Relaxed structures: P21/c Pb2O3(10-1) on Pm-3m BaSnO3(110)

1 cell of Pb2O3(10-1) on 2 of BaSnO3(110), with [010] along [1-10]; the film is strained by +3.0% and −2.9% in the plane and +0.3% along its normal. The learned potential PET-MAD placed the film on the substrate, for up to three pairs of terminations. DFT then relaxed up to 6 Å on each side of the interface, with the rest of the substrate held and the rest of the film rigid, and the same atoms of each slab alone.

The interface (14 Ba, 84 O, 28 Pb and 14 Sn atoms), relaxed in r2SCAN+rVV10:
140
Lattice="0 5.8312 0 -8.2465 0 0 0 0 56" pbc="T T F"
O -6.184 4.471 7.008
O -2.061 4.471 7.008
Ba -8.245 5.684 8.016
Ba -4.122 5.684 8.016
O -8.245 2.621 8.16
O -4.122 2.621 8.16
Sn -6.183 2.974 8.257
Sn -2.06 2.974 8.257
O -6.185 1.304 9.455
O -2.061 1.304 9.455
O -6.188 4.23 9.828
O -2.065 4.23 9.828
O -4.124 0.017 11.087
O -0.001 0.017 11.087
Ba -4.126 2.889 11.138
Ba -0.003 2.889 11.138
Sn -6.185 5.826 11.091
Sn -2.062 5.826 11.091
O -6.185 1.458 12.56
O -2.062 1.458 12.56
O -6.185 4.373 12.56
O -2.062 4.373 12.56
Ba -4.123 0 14.018
Ba 0 0 14.018
Sn -6.185 2.916 14.018
O -4.123 2.916 14.018
Sn -2.062 2.916 14.018
O 0 2.916 14.018
O -6.185 1.458 15.476
O -2.062 1.458 15.476
O -6.185 4.373 15.476
O -2.062 4.373 15.476
Sn -6.185 0 16.933
O -4.123 0 16.933
Sn -2.062 0 16.933
O 0 0 16.933
Ba -4.123 2.916 16.933
Ba 0 2.916 16.933
O -6.185 1.458 18.391
O -2.062 1.458 18.391
O -6.185 4.373 18.391
O -2.062 4.373 18.391
Ba -4.123 0 19.849
Ba 0 0 19.849
Sn -6.185 2.916 19.849
O -4.123 2.916 19.849
Sn -2.062 2.916 19.849
O 0 2.916 19.849
O -6.185 1.458 21.307
O -2.062 1.458 21.307
O -6.185 4.373 21.307
O -2.062 4.373 21.307
O -4.125 0.07 22.737
Sn -2.058 0.003 22.758
Ba -4.128 2.909 22.76
Ba 0.001 2.92 22.775
Sn -6.189 5.826 22.76
O -0.001 5.806 22.764
O -6.101 4.293 24.108
O -2.164 4.336 24.17
O -6.261 1.401 24.345
O -1.994 1.424 24.289
O -0.023 3.097 25.534
Ba -4.108 5.812 25.514
Ba -8.224 0.004 25.627
O -4.127 2.611 25.734
Sn -2.064 2.94 25.715
Sn -6.207 2.956 25.737
O -5.908 4.595 26.807
O -2.447 4.502 26.987
O -1.652 1.714 27.434
O -6.729 1.831 27.572
O -8.189 4.8 28.107
Pb -1.803 5.6 28.706
Pb -0.089 2.754 28.765
Pb -6.122 5.611 28.751
Pb -3.873 2.799 28.853
O -3.576 0.548 29.421
O -1.907 3.614 29.719
O -0.517 0.986 30.038
O -7.346 3.781 30.582
O -6.004 0.819 31.134
O -4.391 3.534 31.228
Pb -7.831 5.721 31.773
Pb -3.903 5.695 31.797
Pb -1.816 2.731 32.125
Pb -6.141 2.758 32.135
O -1.358 4.957 32.567
O -7.963 1.81 32.876
O -6.631 4.635 33.258
O -5.165 1.717 33.843
O -3.831 4.735 34.255
O -2.206 2.071 34.502
Pb -1.735 5.682 34.946
Pb -5.663 5.663 34.959
Pb -7.907 2.796 35.394
Pb -3.975 2.809 35.368
O -7.428 0.576 35.831
O -5.804 3.737 36.075
O -4.471 0.922 36.481
O -3.018 3.838 37.076
O -1.68 0.832 37.459
O -0.017 3.496 37.729
Pb -7.807 5.723 38.161
Pb -3.496 5.725 38.183
Pb -5.732 2.754 38.603
Pb -1.797 2.751 38.584
O -5.274 4.977 39.039
O -3.61 1.81 39.309
O -2.277 4.635 39.691
O -0.812 1.717 40.277
O -7.724 4.735 40.688
O -6.099 2.071 40.935
Pb -5.629 5.682 41.379
Pb -1.31 5.663 41.393
Pb -7.869 2.809 41.801
Pb -3.554 2.796 41.827
O -3.075 0.576 42.264
O -1.451 3.737 42.509
O -0.118 0.922 42.915
O -6.911 3.838 43.509
O -5.574 0.832 43.893
O -3.878 3.49 44.087
Pb -3.467 5.726 44.589
Pb -7.364 5.746 44.661
Pb -5.639 2.763 44.961
Pb -1.359 2.844 45.058
O -0.836 5.028 45.63
O -7.464 1.912 45.772
O -6.039 4.621 46.058
O -4.633 1.535 46.5
O -3.269 4.466 47.016
O -1.572 1.986 47.422
Pb -5.129 5.485 47.877
Pb -3.539 2.552 48.026
Pb -1.385 5.567 47.958
Pb -7.388 2.554 48.089
O -6.958 0.454 48.459
O -5.242 3.528 48.816
O -3.567 0.657 48.987

The strained slab of P21/c Pb2O3(10-1) alone (42 O and 28 Pb atoms), relaxed in r2SCAN+rVV10:
70
Lattice="0 5.8312 0 -8.2465 0 0 0 0 34.56" pbc="T T F"
O -1.733 1.97 6.692
O -0.082 4.948 6.854
O -6.615 2.17 7.224
Pb -6.185 0.077 7.582
Pb -1.775 0.081 7.664
Pb -3.909 2.887 7.7
Pb -0.184 2.988 7.8
O -3.727 0.675 8.273
O -2.046 3.987 8.656
O -0.66 1.081 9.173
O -7.526 3.838 9.621
O -6.094 0.716 9.9
O -4.486 3.456 10.032
Pb -3.959 5.628 10.613
Pb -7.918 5.701 10.719
Pb -6.192 2.717 10.998
Pb -1.843 2.737 11.083
O -1.423 4.958 11.589
O -7.98 1.805 11.775
O -6.648 4.63 12.158
O -5.183 1.712 12.743
O -3.848 4.73 13.155
O -2.223 2.066 13.401
Pb -1.752 5.677 13.845
Pb -5.68 5.658 13.859
Pb -7.924 2.791 14.293
Pb -3.993 2.804 14.268
O -7.446 0.571 14.73
O -5.821 3.732 14.975
O -4.489 0.917 15.381
O -3.035 3.833 15.976
O -1.697 0.827 16.359
O -0.034 3.491 16.629
Pb -7.824 5.718 17.061
Pb -3.513 5.72 17.083
Pb -5.749 2.749 17.503
Pb -1.814 2.746 17.483
O -5.291 4.973 17.939
O -3.627 1.805 18.209
O -2.294 4.63 18.591
O -0.829 1.712 19.176
O -7.742 4.73 19.588
O -6.116 2.066 19.835
Pb -5.646 5.677 20.279
Pb -1.327 5.658 20.293
Pb -7.886 2.804 20.701
Pb -3.571 2.791 20.727
O -3.092 0.571 21.164
O -1.468 3.732 21.409
O -0.135 0.917 21.814
O -6.928 3.833 22.409
O -5.591 0.827 22.792
O -3.895 3.485 22.986
Pb -3.484 5.721 23.489
Pb -7.381 5.742 23.56
Pb -5.656 2.758 23.86
Pb -1.376 2.839 23.958
O -0.853 5.023 24.529
O -7.481 1.907 24.671
O -6.056 4.617 24.957
O -4.65 1.53 25.399
O -3.286 4.461 25.916
O -1.589 1.981 26.322
Pb -5.146 5.48 26.776
Pb -3.556 2.547 26.925
Pb -1.402 5.562 26.858
Pb -7.405 2.549 26.988
O -6.975 0.449 27.358
O -5.259 3.523 27.716
O -3.584 0.652 27.887
